Relaxed point defects in Al2ZnGeAs4 (I-42m)

Each is one defect in a periodic cell, named by the atoms that it adds and removes. Nearby atoms may have rearranged, and its site needn't be the most stable one. Unless it was free, the lattice is the bulk crystal's, which may come from another functional.

One interstitial H atom (Al12As24Ge6HZn6, charge +1), loosely relaxed in r2SCAN+rVV10:
49
Lattice="2.8329 -8.4986 -5.6087 2.8329 8.4986 -5.6087 8.4986 -2.8329 5.6087" pbc="T T T"
Al 5.641 -2.845 -8.422
As 6.806 1.21 -7.182
As 7.045 -4.266 -7.021
As 4.181 -1.458 -7.034
As 9.891 -1.411 -6.993
As 4.238 4.268 -6.988
H 7.498 2.148 -6.182
Ge 5.637 -5.667 -5.615
Zn 8.462 -2.852 -5.62
Ge 5.527 -0.098 -5.556
As 7.056 -7.056 -4.212
As 4.245 -4.254 -4.209
As 9.896 -4.256 -4.224
As 7.048 -1.424 -4.215
As 12.689 -1.422 -4.24
As 4.211 1.418 -4.207
As 9.941 1.379 -4.163
As 7.033 4.299 -4.163
As 4.231 7.07 -4.215
Al 2.72 -5.606 -2.886
Al 5.704 -8.539 -2.848
Al 8.498 -5.67 -2.813
Al 5.627 -2.82 -2.794
Al 11.289 -2.834 -2.811
Al 2.798 0.008 -2.793
Al 8.446 0.002 -2.797
Al 5.641 2.814 -2.793
Al 11.332 2.852 -2.776
As 9.883 -7.095 -1.406
As 7.123 -4.191 -1.437
As 4.226 -1.402 -1.398
As 9.894 -1.403 -1.417
As 1.393 1.427 -1.399
As 7.063 1.426 -1.393
As 9.884 4.244 -1.397
Ge 8.476 -8.495 -0.019
Zn 11.281 -5.687 0.015
Ge 2.825 -2.812 -0.009
Ge 8.509 -2.796 0.006
Zn 5.65 0.005 0.013
Zn 11.294 0.012 -0.004
Ge 8.476 2.837 0
Zn 11.313 5.664 -0.009
Zn 5.976 -5.357 0.296
As 9.888 -4.233 1.401
As 7.076 -1.415 1.401
As 9.879 1.427 1.392
Al 5.663 -2.802 2.831
Al 8.482 0.005 2.805

One interstitial H atom (Al12As24Ge6HZn6, charge -1), loosely relaxed in r2SCAN+rVV10:
49
Lattice="2.8329 -8.4986 -5.6087 2.8329 8.4986 -5.6087 8.4986 -2.8329 5.6087" pbc="T T T"
Al 5.685 -2.802 -8.406
As 7.083 -4.258 -7.036
As 4.248 -1.397 -7.027
As 9.999 -1.359 -7.028
As 7.095 1.469 -7.008
As 4.277 4.273 -6.98
Zn 8.569 -2.841 -5.731
Ge 5.665 0.038 -5.671
Zn 2.865 -8.451 -5.597
Zn 2.861 2.848 -5.574
Ge 5.678 -5.573 -5.525
Zn 2.907 -2.821 -5.515
Ge 11.322 0.061 -5.535
Zn 8.559 2.786 -5.511
As 7.117 -1.403 -4.439
As 9.936 -4.209 -4.212
As 12.8 -1.341 -4.19
As 4.284 1.403 -4.193
As 7.107 4.29 -4.191
As 4.285 7.11 -4.187
As 7.093 -7.006 -4.148
As 4.411 -4.091 -4.062
As 9.841 1.3 -4.044
Al 5.691 -8.455 -2.773
Al 2.909 -5.562 -2.813
Al 8.55 -5.623 -2.752
Al 11.376 -2.795 -2.821
Al 2.843 0.034 -2.752
Al 11.309 2.803 -2.782
Al 5.688 2.851 -2.811
Al 5.977 -2.537 -2.602
Al 8.23 -0.283 -2.589
H 7.09 -1.382 -1.731
As 9.983 -1.45 -1.36
As 1.462 1.493 -1.357
As 7.064 1.487 -1.356
As 9.942 4.272 -1.379
As 9.946 -7.048 -1.332
As 7.138 -4.268 -1.32
As 4.237 -1.349 -1.335
Ge 8.575 -2.855 0.045
Ge 2.855 -2.805 0.018
Ge 8.514 2.87 0.012
Zn 5.664 0.059 0.068
As 7.148 -1.398 1.399
As 9.917 1.453 1.416
As 9.936 -4.253 1.487
Al 5.726 -2.795 2.804
Al 8.511 0.034 2.849
